Relaxed structures: Fm-3m Al(110) on Pm-3m ZrRu(110)

4 cells of Al(110) on 3 of ZrRu(110), with [1-10] along [1-11]; the film is strained by +0.2% and +0.2% in the plane and +0.1% along its normal. The learned potential PET-MAD placed the film on the substrate, for up to three pairs of terminations. DFT then relaxed up to 6 Å on each side of the interface, with the rest of the substrate held and the rest of the film rigid, and the same atoms of each slab alone.

The interface (Al36Ru15Zr15), relaxed in r2SCAN+rVV10:
66
Lattice="3.2541 4.602 0 -6.5082 4.602 0 0 0 35.84" pbc="T T F"
Zr -6.502 4.602 6.628
Zr -3.248 4.602 6.628
Zr 0.007 4.602 6.628
Ru -1.62 2.298 6.877
Ru -4.874 6.9 6.877
Ru -1.62 6.9 6.877
Zr -3.248 2.301 8.944
Zr 0.006 2.301 8.944
Zr -3.248 6.904 8.944
Ru -4.882 4.6 8.964
Ru -1.628 4.6 8.964
Ru 1.627 4.6 8.964
Zr 0 0 11.283
Ru -1.627 2.301 11.283
Ru 1.627 2.301 11.283
Zr -3.254 4.602 11.283
Zr 0 4.602 11.283
Ru -1.627 6.903 11.283
Zr -0.001 2.278 13.531
Zr -3.267 2.324 13.563
Ru -4.883 4.624 13.628
Ru -1.654 4.585 13.565
Ru 1.631 4.596 13.563
Zr -3.259 6.899 13.611
Ru -1.595 6.872 15.734
Ru -1.737 2.285 15.837
Zr -0.024 4.471 15.757
Zr -0.052 0.169 15.933
Ru -4.787 6.939 15.963
Zr -3.269 4.565 16.076
Al -0.143 6.2 17.846
Al -2.771 7.409 17.826
Al -1.372 3.472 18.168
Al 1.259 3.755 18.308
Al -4.91 5.636 18.256
Al -0.738 1.182 19.435
Al -4.056 3.357 19.625
Al -2.448 5.527 19.578
Al -3.452 7.896 20.633
Al 0.068 5.495 20.72
Al -1.592 3.287 20.916
Al -4.941 5.6 20.933
Al -0.847 0.966 22.258
Al -4.102 3.249 22.291
Al 0.794 3.278 22.269
Al -2.458 5.622 22.278
Al -1.663 3.268 23.715
Al -4.917 5.569 23.715
Al -0.036 5.569 23.715
Al -3.29 7.87 23.715
Al -0.85 0.966 25.151
Al -4.104 3.267 25.151
Al 0.777 3.267 25.151
Al -2.477 5.568 25.151
Al -1.663 3.266 26.521
Al -4.917 5.567 26.521
Al -0.036 5.567 26.521
Al -3.29 7.868 26.521
Al -0.854 0.959 27.987
Al -4.108 3.26 27.987
Al 0.773 3.26 27.987
Al -2.481 5.561 27.987
Al -1.667 3.26 29.299
Al -4.922 5.561 29.299
Al -0.04 5.561 29.299
Al -3.294 7.862 29.299

The strained slab of Fm-3m Al(110) alone (Al36), relaxed in r2SCAN+rVV10:
36
Lattice="3.2541 4.602 0 -6.5082 4.602 0 0 0 25.6" pbc="T T F"
Al -1.684 3.265 7.154
Al -4.938 5.566 7.154
Al -0.056 5.566 7.154
Al -3.311 7.867 7.154
Al -0.87 0.964 8.445
Al -4.124 3.265 8.445
Al 0.757 3.265 8.445
Al -2.497 5.566 8.445
Al -1.683 3.265 9.923
Al -4.937 5.566 9.923
Al -0.056 5.566 9.923
Al -3.31 7.867 9.923
Al -0.87 0.965 11.319
Al -4.124 3.266 11.319
Al 0.757 3.266 11.319
Al -2.497 5.567 11.319
Al -1.683 3.266 12.795
Al -4.937 5.567 12.795
Al -0.056 5.567 12.795
Al -3.31 7.869 12.795
Al -0.87 0.965 14.231
Al -4.124 3.266 14.231
Al 0.757 3.266 14.231
Al -2.497 5.567 14.231
Al -1.682 3.265 15.601
Al -4.936 5.566 15.601
Al -0.055 5.566 15.601
Al -3.309 7.867 15.601
Al -0.873 0.958 17.067
Al -4.127 3.259 17.067
Al 0.754 3.259 17.067
Al -2.5 5.56 17.067
Al -1.687 3.259 18.379
Al -4.941 5.56 18.379
Al -0.06 5.56 18.379
Al -3.314 7.861 18.379
